Relaxed structures: GaP/Al0.375Ga0.625As0.4375P0.5625 on GaP(001)

Each layer is strained to the substrate's lattice, and an alloy is one quasirandom cell.

Bulk Al0.375Ga0.625As0.4375P0.5625, strained in its (001) plane (6 Al, 7 As, 10 Ga and 9 P atoms), relaxed in r2SCAN+rVV10:
32
Lattice="7.6863 0 0 0 7.6863 0 0 0 11.2582" pbc="T T T"
Ga 0.05 3.885 0.709
Ga 3.795 3.892 0.704
Al 0.001 7.642 0.76
Ga 3.837 7.639 0.75
P 1.929 3.864 2.118
As 5.759 3.861 2.119
P 1.928 7.667 2.122
P 5.755 7.665 2.118
Ga 1.962 1.924 3.46
Al 5.719 1.874 3.504
Ga 1.93 5.765 3.511
Al 5.761 5.81 3.555
As 0.011 1.905 4.904
P 3.827 1.908 4.905
P 0.017 5.783 4.894
P 3.83 5.78 4.903
Al 0.005 3.895 6.281
Ga 3.838 3.852 6.254
Al 0.052 7.636 6.337
Al 3.791 7.678 6.301
As 1.927 3.868 7.733
As 5.76 3.87 7.729
P 1.931 7.658 7.738
As 5.756 7.66 7.729
Ga 1.923 1.875 9.099
Ga 5.764 1.923 9.147
Ga 1.932 5.808 9.193
Ga 5.756 5.766 9.238
As 0.017 1.904 10.577
As 3.826 1.909 10.577
P 0.017 5.779 10.578
P 3.829 5.78 10.583

A superlattice of the two layers (9 Al, 9 As, 39 Ga and 39 P atoms), relaxed in r2SCAN:
96
Lattice="7.6863 0 0 0 7.6863 0 0 0 33.1956" pbc="T T T"
Ga 3.83 0.001 0.639
Ga 3.84 3.841 0.63
Ga 0.004 3.878 0.666
Ga 0.014 7.651 0.678
P 1.931 3.848 2.015
P 5.756 3.848 2.008
P 1.932 7.681 2.031
P 5.756 7.681 2.009
Ga 1.923 1.925 3.379
Ga 5.764 1.921 3.37
Ga 1.932 5.761 3.389
Ga 5.755 5.765 3.38
P 3.846 1.923 4.74
P 7.685 1.923 4.737
P 7.685 5.764 4.736
P 3.845 5.764 4.755
Ga -0.001 0 6.101
Ga 3.844 0.003 6.107
Ga 3.845 3.84 6.109
Ga 7.685 3.843 6.102
P 1.92 0.001 7.466
P 5.766 0.001 7.467
P 1.92 3.842 7.467
P 5.766 3.842 7.467
Ga 1.921 1.922 8.83
Ga 5.766 1.922 8.829
Ga 1.921 5.765 8.829
Ga 5.765 5.764 8.828
P 3.845 1.923 10.192
P 7.685 1.923 10.192
P 3.844 5.764 10.192
P 7.685 5.764 10.193
Ga 3.847 0 11.554
Ga 7.682 0.001 11.552
Ga -0.001 3.842 11.558
Ga 3.844 3.843 11.558
P 1.92 0.002 12.905
P 5.766 0.002 12.924
P 1.921 3.841 12.92
P 5.765 3.842 12.923
Ga 1.922 1.914 14.279
Ga 5.765 1.924 14.293
Ga 1.917 5.773 14.268
Ga 5.769 5.764 14.285
P 3.835 1.917 15.648
P 3.834 5.772 15.631
P 0.008 1.915 15.652
P 0.009 5.774 15.652
Al 0.001 0.003 17.034
Ga 0.038 3.844 17.001
Ga 3.806 3.854 16.986
Ga 3.836 7.678 17.014
P 1.93 3.848 18.395
As 5.757 3.849 18.417
P 1.929 7.684 18.395
P 5.753 7.681 18.393
Ga 1.965 1.923 19.756
Al 5.718 1.869 19.804
Ga 1.93 5.766 19.774
Al 5.76 5.817 19.827
As 0.012 1.904 21.197
P 3.827 1.906 21.201
P 0.018 5.785 21.168
P 3.828 5.782 21.178
Ga 3.838 3.857 22.54
Al 0.004 3.899 22.564
Al 0.053 7.631 22.624
Al 3.79 7.673 22.589
As 1.925 3.868 24.02
As 5.761 3.872 24.017
P 1.93 7.655 24.026
As 5.757 7.658 24.017
Ga 1.922 1.873 25.389
Ga 5.765 1.922 25.437
Ga 1.932 5.808 25.482
Ga 5.757 5.766 25.529
As 0.018 1.902 26.872
As 3.826 1.907 26.872
P 0.018 5.781 26.871
P 3.827 5.781 26.874
Ga 0.054 3.887 28.26
Ga 3.791 3.895 28.256
Al 0.002 7.64 28.317
Ga 3.836 7.635 28.307
P 1.928 3.868 29.68
As 5.76 3.865 29.663
P 1.927 7.662 29.685
P 5.757 7.658 29.678
Ga 1.966 1.922 31.019
Al 5.716 1.879 31.045
Ga 1.925 5.765 31.091
Al 5.764 5.8 31.118
As 0.004 1.916 32.443
P 3.835 1.916 32.449
P 0.008 5.77 32.471
P 3.836 5.768 32.469
